Relaxed point defects in Mg3ZnO4 (Pm-3m)

Each is one defect in a periodic cell, named by the atoms that it adds and removes. Nearby atoms may have rearranged, and its site needn't be the most stable one. Unless it was free, the lattice is the bulk crystal's, which may come from another functional.

Mn in place of one Zn atom (Mg36MnO48Zn11, charge +3, atomic moments summing to 2 μB), loosely relaxed in r2SCAN:
96
Lattice="4.2227 8.4454 4.2227 4.2227 4.2227 -8.4454 -4.2227 8.4454 -4.2227" pbc="T T T"
O -0.005 12.664 -10.728
Mg 2.121 12.665 -10.542
O -0.01 10.568 -8.452
O 2.063 12.663 -8.451
O 2.136 16.896 -8.455
O 4.221 6.166 -8.444
Mg 2.101 6.348 -8.448
O 2.121 8.438 -8.442
Mg 2.106 10.565 -8.443
O 4.219 10.601 -8.444
Zn -0.007 12.667 -8.379
Mg 2.108 14.768 -8.449
O 4.225 8.439 -6.35
Mg 2.117 16.887 -6.351
O 4.224 16.897 -6.355
O 2.115 6.327 -6.344
Mg 4.223 6.346 -6.324
Mg -2.101 8.445 -6.344
O -0.014 8.443 -6.313
Mg 2.117 8.446 -6.334
Mg 6.332 8.444 -6.335
O -2.12 10.551 -6.331
Mg -0.005 10.553 -6.32
O 2.106 10.557 -6.334
Mg 4.222 10.566 -6.333
O -0.014 12.665 -6.299
Mg 2.1 12.667 -6.324
O 4.231 12.673 -6.3
O 2.109 14.777 -6.335
Mg 4.22 14.773 -6.337
Mg 4.222 18.984 -6.328
O 2.127 4.221 -4.233
O -0.006 6.345 -4.226
Mg 2.12 6.336 -4.226
O 4.221 6.299 -4.238
O -2.28 8.442 -4.223
Zn 0.066 8.445 -4.229
O 2.138 8.444 -4.232
Zn 4.229 8.445 -4.231
O -0.017 10.523 -4.216
Mg 6.324 10.54 -4.23
Mg -2.104 10.571 -4.221
Mg 2.11 10.555 -4.224
O 4.237 10.589 -4.231
Zn -0.007 12.667 -4.217
O 2.083 12.668 -4.216
Zn 4.155 12.668 -4.218
O 6.502 12.669 -4.223
O -0.001 14.813 -4.209
Mg 2.101 14.776 -4.224
O 4.228 14.768 -4.224
O 2.096 16.89 -4.214
Zn 4.224 16.89 -4.225
Mg 0 2.127 -2.12
O -0.002 4.214 -2.095
Mg 2.104 4.224 -2.096
O -2.119 6.336 -2.119
Mg 0 6.339 -2.112
O 2.111 6.334 -2.114
Mg 4.221 6.333 -2.112
O -0.009 8.439 -2.146
Mg 2.122 8.445 -2.123
O 4.236 8.447 -2.149
O -2.119 10.546 -2.118
Mg -0.001 10.545 -2.115
O 2.115 10.554 -2.115
Mg 4.227 10.558 -2.127
O 6.341 10.561 -2.12
O -0.005 12.673 -2.096
Mg 2.103 12.665 -2.114
O 4.234 12.669 -2.136
Mg 6.321 12.667 -2.103
Mg -0.002 14.766 -2.123
O 2.107 14.784 -2.107
Mg 4.222 14.778 -2.113
Zn 4.228 8.445 -0.068
O 2.084 4.215 0.008
Zn -0.001 4.29 -0.002
Mg 2.113 6.343 -0.001
Zn -0.001 8.445 -0.001
O 2.157 8.448 0.004
O 0.001 10.511 -0.003
Mg 2.114 10.546 -0.006
O 4.232 10.544 0.004
Mg 6.333 10.556 -0.003
Zn -0.001 12.599 -0.001
O 2.101 12.674 -0.007
Zn 4.22 12.669 0
Mg 2.12 14.763 -0.003
O 0 14.946 -0.002
O 2.117 6.343 2.113
Mg 2.101 8.446 2.095
O 2.118 10.553 2.114
Mg 2.111 12.667 2.11
O 4.226 8.448 2.276
Mn 4.222 8.444 4.218

Mn in place of one Zn atom (Mg36MnO48Zn11, charge -1), loosely relaxed in r2SCAN:
96
Lattice="4.2227 8.4454 4.2227 4.2227 4.2227 -8.4454 -4.2227 8.4454 -4.2227" pbc="T T T"
Mg 0.005 10.586 -10.586
O 0.001 12.67 -10.497
Mg -2.105 10.557 -8.451
Mg 2.111 10.561 -8.454
Zn 0.002 12.666 -8.45
Mg 2.112 14.775 -8.452
Mg 2.149 6.305 -8.448
Zn 0.007 8.442 -8.448
O 2.114 8.451 -8.447
O 0.005 10.553 -8.441
O 2.121 12.669 -8.444
O 2.11 16.885 -8.446
Mg 4.229 6.306 -6.365
Mg 0.005 6.334 -6.335
O 2.115 6.322 -6.335
O 0.012 8.445 -6.342
Mg 2.121 8.428 -6.341
Mg -2.129 8.451 -6.314
O 4.228 8.451 -6.328
O 2.118 10.546 -6.336
O -2.103 10.566 -6.34
Mg 0.001 10.55 -6.332
Mg 4.235 10.561 -6.329
O 0.008 12.667 -6.339
Mg 2.119 12.655 -6.335
O 4.228 12.667 -6.34
Mg 0.006 14.78 -6.336
O 2.117 14.763 -6.335
Mg 4.234 14.775 -6.329
Mg 2.125 16.88 -6.338
O 4.231 16.885 -6.332
Zn 0.005 4.221 -4.22
O 2.111 4.222 -4.218
O 0.011 6.333 -4.225
Mg 2.119 6.328 -4.231
O 4.227 6.337 -4.219
Mg -2.135 6.359 -4.225
Mn -4.216 8.445 -4.224
O -2.045 8.446 -4.23
Zn 0.007 8.443 -4.229
O 2.118 8.444 -4.223
Zn 4.231 8.443 -4.225
Mg -2.134 10.528 -4.226
O 4.223 10.549 -4.221
O 0.014 10.561 -4.225
Mg 2.118 10.555 -4.225
Mg 6.369 10.586 -4.227
Zn 0.003 12.666 -4.221
O 2.12 12.669 -4.223
Zn 4.231 12.668 -4.221
O 6.279 12.667 -4.217
O 0.01 14.773 -4.23
Mg 2.118 14.786 -4.218
O 4.227 14.778 -4.222
O 2.125 16.892 -4.229
Mg 0.005 2.081 -2.083
Mg -2.105 4.226 -2.112
O 0.005 4.226 -2.116
Mg 2.111 4.226 -2.109
O -2.103 6.338 -2.112
Mg 0.001 6.336 -2.12
O 2.118 6.344 -2.113
O 0.008 8.444 -2.11
O 4.228 8.446 -2.109
Mg -2.14 8.45 -2.145
Mg 2.115 8.452 -2.112
O 6.338 10.538 -2.115
O -2.103 10.563 -2.112
Mg 0.002 10.55 -2.116
O 2.118 10.561 -2.114
Mg 4.236 10.563 -2.114
Mg -2.105 12.673 -2.113
O 0.008 12.66 -2.121
Mg 2.116 12.678 -2.103
O 4.225 12.669 -2.106
Mg 6.364 12.653 -2.135
Mg 0.006 14.806 -2.083
O 2.118 14.783 -2.115
O 0.008 2.176 -0.002
Zn 0.006 4.223 -0.001
O 2.125 4.227 -0.003
O 0.006 6.332 -0.001
Mg 2.123 6.336 0.003
Zn 0.006 8.443 -0.001
O 2.114 8.442 -0.003
Zn 4.231 8.447 0.002
O 0.006 10.557 -0.001
Mg 2.123 10.55 0.003
O 4.229 10.559 -0.005
Zn 0.005 12.667 -0.002
O 2.121 12.66 0.002
O 0.006 14.714 0
O 4.235 8.442 2.049
O 2.116 6.336 2.106
Mg 2.152 8.447 2.144
O 2.115 10.559 2.107

Mn in place of one Zn atom (Mg78MnO104Zn25, charge +1, atomic moments summing to 3.9 μB), relaxed in r2SCAN:
208
Lattice="12.6681 4.2227 0 0 12.6681 -4.2227 4.2227 0 12.6681" pbc="T T T"
Mg 0 6.334 -2.111
Mg 2.114 8.448 -2.113
O 4.218 8.447 -2.115
Mg 6.334 8.445 -2.111
O 2.11 10.563 -2.119
Mg 4.232 10.554 -2.111
O 6.339 10.555 -2.111
Mg 8.449 10.556 -2.11
O 10.563 10.556 -2.111
Mg 2.147 12.668 -2.114
O 4.233 12.668 -2.107
Mg 6.34 12.666 -2.109
O 8.451 12.668 -2.113
Mg 10.555 12.67 -2.111
O 12.668 12.685 -2.132
Mg 8.438 14.778 -2.109
O 10.559 14.786 -2.117
Mg 12.668 14.77 -2.102
Mn 0 0 0
Mg 2.146 2.11 -0.001
O 4.231 2.117 -0.001
Mg 6.334 2.111 0
O 2.089 4.207 -0.001
Zn 4.226 4.227 -0.001
O 6.332 4.225 0.001
Zn 8.421 4.225 0.001
O 10.515 4.223 0.001
O 12.668 6.199 0
Mg 2.111 6.338 -0.001
O 4.214 6.332 0.001
Mg 6.326 6.339 0
O 8.434 6.341 0.002
Mg 10.521 6.332 0
Zn 4.221 8.447 -0.001
O 6.328 8.448 0.001
Zn 8.442 8.448 0.002
O 10.579 8.429 0.001
O 2.105 8.451 -0.004
Zn 12.667 8.473 0.001
Mg 2.115 10.559 -0.003
O 4.22 10.56 -0.003
Mg 6.336 10.556 0
O 8.452 10.552 0.001
Mg 10.557 10.56 0.001
O 12.668 10.567 -0.004
O 2.09 12.669 -0.018
Zn 4.232 12.669 -0.002
O 6.341 12.667 0.001
Zn 8.447 12.668 0.003
O 10.564 12.672 -0.002
Zn 12.668 12.671 0.002
O 8.448 14.782 -0.001
Mg 10.553 14.782 -0.001
O 12.669 14.803 -0.016
O 12.668 4.224 1.969
O 2.109 2.106 2.105
Mg 4.23 2.113 2.112
O 6.334 2.111 2.112
Mg 2.113 4.222 2.111
O 4.217 4.223 2.109
Mg 6.327 4.224 2.114
O 8.434 4.224 2.117
Mg 10.521 4.223 2.11
O 2.108 6.334 2.109
Mg 4.219 6.336 2.114
O 6.327 6.336 2.113
Mg 8.435 6.337 2.114
O 10.559 6.329 2.106
Mg 12.668 6.345 2.12
Mg 2.111 8.449 2.111
Mg 6.331 8.447 2.111
O 8.446 8.445 2.111
Mg 10.554 8.444 2.112
O 12.668 8.431 2.091
O 4.218 8.451 2.115
O 2.111 10.563 2.111
Mg 4.222 10.557 2.106
O 6.332 10.559 2.114
Mg 8.447 10.557 2.112
O 10.562 10.555 2.109
Mg 12.669 10.562 2.112
O 4.22 12.667 2.099
Mg 6.337 12.667 2.109
O 8.446 12.667 2.116
Mg 10.558 12.67 2.112
O 12.67 12.676 2.107
O 10.56 14.783 2.109
Mg 12.668 14.781 2.116
Mg 2.115 2.11 4.22
O 4.22 2.108 4.22
Mg 6.334 2.11 4.223
O 2.105 4.218 4.219
Zn 4.221 4.222 4.224
O 6.327 4.222 4.225
Zn 8.437 4.224 4.221
O 10.578 4.225 4.206
Mg 2.111 6.334 4.223
O 4.219 6.337 4.228
Mg 6.329 6.334 4.224
O 8.445 6.334 4.222
Mg 10.553 6.335 4.221
O 12.669 6.313 4.207
Zn 4.223 8.448 4.22
O 6.326 8.449 4.226
Zn 8.446 8.445 4.223
O 10.566 8.442 4.219
Zn 12.668 8.443 4.225
O 4.222 10.578 4.239
Mg 6.338 10.556 4.224
O 8.446 10.557 4.223
Mg 10.561 10.557 4.221
O 12.672 10.554 4.217
Zn 4.224 12.666 4.192
O 6.313 12.666 4.239
Zn 8.454 12.666 4.224
O 10.564 12.669 4.221
Zn 12.67 12.669 4.221
O 14.786 12.673 4.226
Mg 10.557 14.781 4.222
O 12.671 14.783 4.225
Mg 14.776 14.781 4.225
Zn 12.667 4.225 4.253
Mg 2.111 0 6.334
Mg 4.223 2.11 6.33
O 6.331 2.108 6.336
Mg 8.446 2.111 6.334
O 4.221 4.215 6.338
Mg 6.333 4.22 6.333
O 8.446 4.223 6.329
Mg 10.554 4.223 6.337
O 12.671 4.224 6.346
Mg 4.222 6.329 6.334
O 6.329 6.336 6.336
Mg 8.444 6.334 6.333
O 10.559 6.332 6.331
Mg 12.668 6.334 6.339
O 14.78 6.328 6.334
Mg 6.338 8.447 6.333
O 8.445 8.446 6.334
Mg 10.56 8.443 6.334
O 12.673 8.44 6.33
Mg 14.78 8.442 6.334
Mg 4.223 10.546 6.325
O 6.332 10.562 6.339
Mg 8.456 10.554 6.331
O 10.564 10.555 6.332
Mg 12.672 10.555 6.332
O 14.783 10.557 6.337
Mg 6.37 12.668 6.335
O 8.457 12.667 6.328
Mg 10.564 12.667 6.331
O 12.674 12.668 6.336
Mg 14.778 12.669 6.334
O 10.557 14.78 6.333
Mg 12.661 14.778 6.333
O 14.782 14.785 6.341
O 4.223 8.459 6.355
O 4.223 12.667 6.476
Mg 6.338 2.109 8.446
O 8.443 2.109 8.446
Zn 4.223 4.22 8.443
O 6.327 4.219 8.448
Zn 8.444 4.223 8.443
O 10.549 4.224 8.445
Zn 12.659 4.222 8.447
O 4.223 6.324 8.449
Mg 6.334 6.331 8.445
O 8.439 6.339 8.444
Mg 10.555 6.335 8.445
O 12.67 6.331 8.448
Mg 14.776 6.332 8.448
Zn 4.224 8.418 8.444
Zn 8.449 8.443 8.443
O 10.564 8.443 8.444
Zn 12.67 8.444 8.446
O 14.786 8.44 8.45
O 6.312 8.462 8.444
O 8.457 10.55 8.443
Mg 6.37 10.559 8.445
Mg 10.565 10.552 8.445
O 12.677 10.559 8.445
Mg 14.781 10.553 8.446
O 4.223 10.692 8.445
O 6.376 12.668 8.444
Zn 8.47 12.666 8.445
O 10.559 12.665 8.445
Zn 12.665 12.664 8.446
O 14.802 12.684 8.446
O 12.66 14.774 8.446
Mg 14.745 14.781 8.446
O 4.222 2.088 8.461
O 14.801 4.222 8.463
Mg 4.223 2.121 10.547
O 6.332 2.105 10.562
Mg 8.453 2.113 10.554
O 4.223 4.206 10.577
Mg 6.336 4.221 10.556
O 8.44 4.223 10.558
Mg 10.551 4.225 10.555
O 12.658 4.223 10.552
Mg 14.744 4.223 10.559
O 6.328 6.335 10.556
Mg 8.442 6.335 10.556
O 10.552 6.336 10.556
Mg 12.658 6.337 10.557
O 14.781 6.328 10.564
O 12.673 8.444 10.56
Mg 14.777 8.442 10.558

Mn in place of one Zn atom (Mg78MnO104Zn25, atomic moments summing to 4.8 μB), relaxed in r2SCAN:
208
Lattice="12.6681 4.2227 0 0 12.6681 -4.2227 4.2227 0 12.6681" pbc="T T T"
Mg 0 6.334 -2.111
Mg 2.112 8.443 -2.111
O 4.223 8.445 -2.111
Mg 6.334 8.445 -2.111
O 2.11 10.557 -2.112
Mg 4.224 10.555 -2.11
O 6.334 10.556 -2.111
Mg 8.444 10.557 -2.111
O 10.556 10.557 -2.111
Mg 2.121 12.667 -2.1
O 4.227 12.667 -2.106
Mg 6.335 12.668 -2.11
O 8.445 12.668 -2.11
Mg 10.556 12.666 -2.111
O 12.668 12.664 -2.108
Mg 8.443 14.779 -2.111
O 10.556 14.78 -2.113
Mg 12.667 14.768 -2.102
Mn 0 0 0
Mg 2.123 2.121 0.001
O 4.227 2.115 0
Mg 6.334 2.111 0
O 2.117 4.227 0.001
Zn 4.227 4.226 -0.001
O 6.337 4.225 0
Zn 8.443 4.228 -0.001
O 10.528 4.223 -0.001
Mg 2.113 6.335 0
O 4.224 6.335 0
Mg 6.334 6.337 -0.001
O 8.442 6.341 0
Mg 10.547 6.345 0
O 12.669 6.363 0.001
O 2.113 8.445 0
Zn 4.223 8.446 -0.001
O 6.334 8.447 0
Zn 8.448 8.449 0.001
O 10.553 8.45 0.001
Zn 12.669 8.448 0.005
Mg 2.112 10.556 0.002
O 4.223 10.556 0.001
Mg 6.335 10.557 0.001
O 8.445 10.558 0
Mg 10.556 10.558 0.001
O 12.668 10.554 0.002
O 2.115 12.668 0.004
Zn 4.226 12.669 0.004
O 6.335 12.668 0.001
Zn 8.446 12.669 0.001
O 10.556 12.668 0
Zn 12.669 12.664 0.003
O 8.445 14.779 0
Mg 10.555 14.778 0.001
O 12.667 14.774 0.004
O 2.111 2.11 2.112
Mg 4.225 2.111 2.112
O 6.334 2.112 2.112
Mg 2.113 4.224 2.113
O 4.223 4.223 2.112
Mg 6.333 4.223 2.112
O 8.441 4.224 2.115
Mg 10.546 4.222 2.121
O 12.668 4.222 2.141
O 2.112 6.334 2.112
Mg 4.223 6.335 2.111
O 6.334 6.335 2.111
Mg 8.444 6.336 2.112
O 10.557 6.333 2.111
Mg 12.668 6.344 2.122
Mg 2.112 8.445 2.112
O 4.223 8.445 2.11
Mg 6.334 8.446 2.11
O 8.446 8.446 2.112
Mg 10.557 8.447 2.113
O 12.668 8.449 2.118
O 2.112 10.556 2.111
Mg 4.223 10.556 2.111
O 6.335 10.557 2.111
Mg 8.446 10.558 2.112
O 10.557 10.557 2.112
Mg 12.669 10.557 2.114
O 4.225 12.668 2.114
Mg 6.337 12.669 2.111
O 8.447 12.668 2.112
Mg 10.557 12.667 2.112
O 12.668 12.667 2.112
O 10.556 14.778 2.111
Mg 12.668 14.778 2.112
Mg 2.112 2.111 4.225
O 4.223 2.113 4.223
Mg 6.334 2.112 4.224
O 2.112 4.223 4.223
Zn 4.222 4.223 4.222
O 6.333 4.223 4.223
Zn 8.442 4.224 4.22
O 10.55 4.222 4.226
Zn 12.663 4.222 4.225
Mg 2.111 6.334 4.223
O 4.222 6.334 4.221
Mg 6.333 6.334 4.222
O 8.444 6.335 4.222
Mg 10.555 6.334 4.225
O 12.667 6.337 4.227
Zn 4.224 8.448 4.219
O 6.335 8.445 4.222
Zn 8.445 8.445 4.223
O 10.556 8.445 4.223
Zn 12.667 8.443 4.226
O 4.224 10.553 4.218
Mg 6.336 10.556 4.221
O 8.446 10.556 4.223
Mg 10.558 10.557 4.223
O 12.668 10.556 4.224
Zn 4.228 12.669 4.22
O 6.341 12.668 4.219
Zn 8.449 12.667 4.225
O 10.558 12.668 4.222
Zn 12.669 12.667 4.223
O 14.779 12.668 4.222
Mg 10.556 14.779 4.222
O 12.667 14.778 4.222
Mg 14.779 14.779 4.22
Mg 2.111 0 6.334
Mg 4.223 2.113 6.333
O 6.334 2.112 6.334
Mg 8.445 2.111 6.334
O 4.223 4.224 6.333
Mg 6.334 4.223 6.333
O 8.444 4.222 6.334
Mg 10.554 4.222 6.334
O 12.666 4.222 6.331
Mg 4.222 6.334 6.331
O 6.334 6.334 6.333
Mg 8.445 6.333 6.334
O 10.556 6.334 6.334
Mg 12.667 6.335 6.335
O 14.779 6.335 6.334
O 4.222 8.442 6.327
Mg 6.334 8.444 6.332
O 8.445 8.444 6.333
Mg 10.557 8.445 6.335
O 12.668 8.446 6.335
Mg 14.779 8.446 6.334
Mg 4.222 10.547 6.324
O 6.334 10.558 6.334
Mg 8.447 10.555 6.334
O 10.557 10.556 6.334
Mg 12.667 10.556 6.334
O 14.778 10.557 6.334
O 4.223 12.669 6.305
Mg 6.345 12.669 6.325
O 8.45 12.667 6.331
Mg 10.557 12.667 6.333
O 12.667 12.668 6.334
Mg 14.778 12.667 6.333
O 10.557 14.779 6.333
Mg 12.666 14.779 6.333
O 14.78 14.781 6.333
O 4.223 2.117 8.441
Mg 6.335 2.112 8.444
O 8.446 2.112 8.446
Zn 4.222 4.227 8.442
O 6.334 4.223 8.445
Zn 8.445 4.222 8.444
O 10.556 4.223 8.444
Zn 12.665 4.222 8.441
O 14.775 4.223 8.441
O 4.222 6.337 8.443
Mg 6.335 6.333 8.445
O 8.446 6.333 8.445
Mg 10.556 6.334 8.445
O 12.668 6.334 8.445
Mg 14.779 6.335 8.443
Zn 4.222 8.443 8.44
O 6.337 8.441 8.444
Zn 8.443 8.441 8.444
O 10.556 8.444 8.446
Zn 12.667 8.445 8.446
O 14.778 8.446 8.445
O 4.222 10.527 8.445
Mg 6.344 10.546 8.446
O 8.449 10.55 8.446
Mg 10.557 10.554 8.446
O 12.667 10.556 8.445
Mg 14.778 10.556 8.445
O 6.363 12.667 8.446
Zn 8.448 12.663 8.446
O 10.554 12.666 8.446
Zn 12.664 12.665 8.446
O 14.774 12.664 8.445
O 12.664 14.776 8.445
Mg 14.768 14.77 8.444
Mg 4.224 2.122 10.547
Mg 14.769 4.223 10.545
O 6.335 2.111 10.558
Mg 8.448 2.112 10.557
O 4.223 4.227 10.553
Mg 6.335 4.225 10.557
O 8.446 4.223 10.555
Mg 10.556 4.223 10.555
O 12.664 4.223 10.551
O 6.335 6.334 10.556
Mg 8.446 6.334 10.556
O 10.557 6.334 10.556
Mg 12.667 6.336 10.556
O 14.781 6.334 10.557
O 12.668 8.446 10.556
Mg 14.779 8.448 10.556

Mn in place of one Zn atom (Mg78MnO104Zn25, charge +2, atomic moments summing to 2.9 μB), relaxed in r2SCAN:
208
Lattice="12.6681 4.2227 0 0 12.6681 -4.2227 4.2227 0 12.6681" pbc="T T T"
Mg 0 6.334 -2.111
Mg 2.113 8.446 -2.111
Mg 6.334 8.445 -2.111
O 4.216 8.45 -2.121
O 2.101 10.568 -2.123
Mg 4.225 10.554 -2.113
O 6.335 10.56 -2.116
Mg 8.449 10.556 -2.111
O 10.565 10.557 -2.111
Mg 2.13 12.668 -2.095
O 4.207 12.669 -2.141
Mg 6.346 12.668 -2.11
O 8.456 12.674 -2.12
Mg 10.557 12.669 -2.108
O 12.668 12.687 -2.139
Mg 8.446 14.779 -2.11
O 10.567 14.791 -2.121
Mg 12.668 14.763 -2.093
Mn 0 0 0
Mg 2.128 2.13 0
O 4.204 2.084 0
Mg 6.334 2.111 0
O 2.082 4.208 -0.001
Zn 4.217 4.23 -0.001
O 6.314 4.219 0
Zn 8.378 4.224 0
O 10.734 4.223 0.001
O 12.667 6.157 0
Mg 2.112 6.346 0
O 4.212 6.336 -0.001
Mg 6.323 6.34 0
O 8.46 6.308 0.001
Mg 10.537 6.353 0.001
Zn 4.222 8.448 -0.002
O 6.335 8.444 -0.002
O 10.584 8.43 0.001
O 2.103 8.456 -0.005
Zn 8.443 8.453 0.002
Zn 12.668 8.512 0.001
Mg 2.115 10.557 -0.001
O 4.22 10.565 -0.009
Mg 6.337 10.557 -0.003
O 8.452 10.556 -0.002
Mg 10.554 10.566 0.001
O 12.668 10.577 -0.004
O 2.084 12.669 -0.019
Zn 4.23 12.669 -0.006
O 6.336 12.669 -0.01
Zn 8.448 12.67 0
O 10.565 12.677 -0.003
Zn 12.669 12.674 0.007
O 8.45 14.789 -0.007
Mg 10.554 14.781 0.002
O 12.669 14.809 -0.015
O 12.668 4.224 1.934
O 2.1 2.101 2.101
Mg 4.222 2.115 2.111
O 6.334 2.112 2.103
Mg 2.11 4.225 2.114
O 4.214 4.22 2.103
Mg 6.324 4.224 2.114
O 8.461 4.224 2.084
Mg 10.537 4.224 2.131
O 2.107 6.335 2.108
Mg 4.219 6.337 2.111
O 6.334 6.333 2.107
Mg 8.443 6.338 2.114
O 10.566 6.325 2.102
Mg 12.667 6.354 2.131
Mg 2.112 8.449 2.112
Mg 6.333 8.447 2.109
O 8.449 8.443 2.105
Mg 10.554 8.448 2.115
O 12.667 8.431 2.085
O 4.221 8.452 2.112
O 2.112 10.565 2.111
Mg 4.224 10.554 2.101
O 6.333 10.561 2.111
Mg 8.447 10.559 2.11
O 10.561 10.557 2.11
Mg 12.668 10.568 2.117
O 4.219 12.668 2.091
Mg 6.34 12.668 2.1
O 8.444 12.67 2.112
Mg 10.557 12.672 2.114
O 12.669 12.679 2.113
O 10.56 14.784 2.112
Mg 12.668 14.778 2.123
Mg 2.112 2.113 4.222
O 4.217 2.103 4.212
Mg 6.335 2.112 4.219
O 2.102 4.216 4.218
Zn 4.221 4.223 4.22
O 6.334 4.221 4.216
Zn 8.438 4.225 4.225
O 10.583 4.224 4.208
Mg 2.111 6.334 4.223
O 4.221 6.335 4.224
Mg 6.332 6.333 4.221
O 8.448 6.328 4.219
Mg 10.553 6.336 4.225
O 12.667 6.306 4.207
Zn 4.225 8.443 4.216
O 6.328 8.449 4.225
Zn 8.445 8.445 4.223
O 10.563 8.442 4.22
Zn 12.666 8.448 4.23
O 4.224 10.584 4.238
Mg 6.338 10.554 4.22
O 8.443 10.563 4.226
Mg 10.559 10.558 4.224
O 12.67 10.556 4.221
Zn 4.223 12.667 4.156
O 6.308 12.667 4.237
Zn 8.452 12.666 4.22
O 10.556 12.67 4.229
Zn 12.67 12.668 4.225
O 14.789 12.675 4.227
Mg 10.556 14.779 4.227
O 12.673 14.788 4.233
Mg 14.779 14.778 4.223
Zn 12.667 4.223 4.29
Mg 2.111 0 6.334
Mg 4.223 2.112 6.323
O 6.331 2.107 6.333
Mg 8.445 2.111 6.334
O 4.222 4.212 6.332
Mg 6.334 4.219 6.331
O 8.447 4.221 6.333
Mg 10.551 4.222 6.345
Mg 4.222 6.323 6.328
O 6.33 6.334 6.335
Mg 8.444 6.332 6.335
O 10.558 6.33 6.334
Mg 12.667 6.336 6.344
O 14.779 6.326 6.334
Mg 6.337 8.443 6.331
O 8.442 8.448 6.34
Mg 10.558 8.444 6.336
O 12.67 8.439 6.333
Mg 14.779 8.441 6.333
Mg 4.224 10.537 6.315
O 6.325 10.566 6.343
Mg 8.448 10.553 6.332
O 10.557 10.558 6.338
Mg 12.672 10.554 6.334
O 14.784 10.556 6.337
Mg 6.353 12.667 6.314
Mg 10.567 12.667 6.332
O 12.677 12.671 6.342
Mg 14.781 12.666 6.331
O 10.557 14.779 6.342
Mg 12.669 14.776 6.334
O 14.791 14.79 6.345
O 12.672 4.223 6.354
O 4.224 8.46 6.361
O 8.43 12.667 6.362
O 4.223 12.667 6.511
Mg 6.337 2.11 8.443
Zn 4.222 4.217 8.438
O 6.326 4.214 8.448
Zn 8.443 4.22 8.446
O 4.223 6.314 8.449
Mg 6.336 6.324 8.444
O 8.438 6.335 8.447
Mg 10.554 6.334 8.449
Mg 14.776 6.333 8.446
Zn 4.223 8.379 8.445
Zn 8.448 8.438 8.443
O 10.556 8.447 8.447
Zn 12.668 8.443 8.447
O 6.306 8.461 8.444
Mg 6.354 10.537 8.444
Mg 14.778 10.545 8.445
O 8.431 10.583 8.444
Mg 10.568 10.551 8.446
O 12.679 10.555 8.446
O 4.224 10.734 8.445
O 6.157 12.668 8.444
Zn 8.512 12.667 8.445
O 10.577 12.672 8.445
Zn 12.674 12.66 8.446
O 14.809 12.683 8.446
O 12.687 14.807 8.446
Mg 14.763 14.761 8.445
O 4.222 2.082 8.461
O 8.441 2.101 8.452
O 10.555 4.222 8.456
Zn 12.66 4.222 8.451
O 14.807 4.222 8.464
O 12.671 6.326 8.454
O 14.788 8.435 8.451
Mg 4.223 2.128 10.538
Mg 14.761 4.223 10.54
O 6.323 2.099 10.567
Mg 8.445 2.112 10.555
O 4.222 4.204 10.584
Mg 6.333 4.222 10.553
O 8.435 4.217 10.565
Mg 10.545 4.223 10.556
O 12.683 4.222 10.586
O 6.326 6.334 10.556
Mg 8.441 6.335 10.556
O 10.556 6.331 10.561
Mg 12.665 6.337 10.558
O 14.789 6.323 10.568
O 12.674 8.441 10.566
Mg 14.778 8.445 10.556

Mn in place of one Zn atom (Mg36MnO48Zn11, charge +2, atomic moments summing to 2.9 μB), loosely relaxed in HSE06:
96
Lattice="4.2227 8.4454 4.2227 4.2227 4.2227 -8.4454 -4.2227 8.4454 -4.2227" pbc="T T T"
O -0.003 12.665 -10.752
O -0.003 10.572 -8.457
O 2.081 12.665 -8.458
O 2.136 16.9 -8.452
O 2.129 8.434 -8.447
Mg 2.108 10.563 -8.445
Zn -0.002 12.666 -8.378
Mg 2.109 14.77 -8.447
O 4.227 8.435 -6.361
O 4.222 16.9 -6.354
O 2.118 6.325 -6.345
Mg 4.224 6.352 -6.317
O -0.012 8.444 -6.319
Mg 2.118 8.447 -6.337
O -2.122 10.549 -6.328
Mg -0.002 10.555 -6.327
O 2.109 10.557 -6.335
Mg 4.222 10.564 -6.333
O -0.009 12.667 -6.308
Mg 2.104 12.667 -6.329
O 4.233 12.67 -6.306
O 2.11 14.776 -6.335
Mg 4.219 14.771 -6.333
Mg 2.112 16.886 -6.342
Mg 4.222 18.981 -6.317
O 2.127 4.222 -4.235
O -0.011 6.349 -4.227
Mg 2.119 6.333 -4.225
O 4.227 6.304 -4.243
O -2.305 8.442 -4.226
Zn 0.068 8.443 -4.226
O 2.138 8.444 -4.233
Zn 4.228 8.444 -4.231
O -0.02 10.527 -4.219
Mg 6.315 10.537 -4.227
Mg -2.094 10.574 -4.223
Mg 2.111 10.556 -4.224
O 4.24 10.585 -4.229
Zn -0.007 12.667 -4.218
O 2.083 12.668 -4.215
Zn 4.154 12.668 -4.222
O 6.526 12.67 -4.222
O -0.006 14.807 -4.205
Mg 2.102 14.779 -4.224
O 4.232 14.763 -4.222
Mg 6.314 14.799 -4.224
O 2.094 16.89 -4.213
Zn 4.22 16.89 -4.223
Mg -0.001 2.131 -2.131
O -0.001 4.211 -2.094
Mg 2.109 4.226 -2.105
O -2.121 6.339 -2.122
Mg 0.002 6.34 -2.115
O 2.111 6.335 -2.114
Mg 4.222 6.333 -2.112
Mg -2.092 8.443 -2.093
O -0.012 8.442 -2.142
Mg 2.117 8.445 -2.119
O 4.231 8.445 -2.14
O -2.121 10.545 -2.122
Mg -0.001 10.547 -2.115
O 2.112 10.555 -2.114
Mg 4.223 10.556 -2.121
O 6.343 10.563 -2.122
O -0.007 12.677 -2.088
Mg 2.103 12.665 -2.111
O 4.233 12.667 -2.13
Mg 6.314 12.667 -2.094
Mg -0.003 14.759 -2.131
O 2.102 14.787 -2.104
Mg 4.222 14.778 -2.113
Mg 2.13 16.89 -2.131
Zn 4.223 8.446 -0.069
O -0.001 1.92 -0.001
O 2.085 4.211 0.004
Zn -0.001 4.292 -0.001
Mg 2.113 6.341 -0.002
O -0.001 6.365 -0.002
Zn -0.001 8.444 -0.001
O 2.14 8.447 0.01
O -0.001 10.524 -0.001
Mg 2.113 10.549 -0.004
O 4.224 10.54 0.009
Mg 6.333 10.556 -0.002
Zn -0.001 12.597 -0.002
O 2.092 12.677 -0.001
Zn 4.223 12.667 -0.003
Mg 2.129 14.758 -0.002
O -0.001 14.969 -0.001
Mg 2.11 4.222 2.11
O 2.118 6.343 2.118
Mg 2.091 8.445 2.091
O 2.118 10.549 2.118
Mg 2.111 12.667 2.11
O 4.224 8.447 2.302
Mn 4.222 8.444 4.221
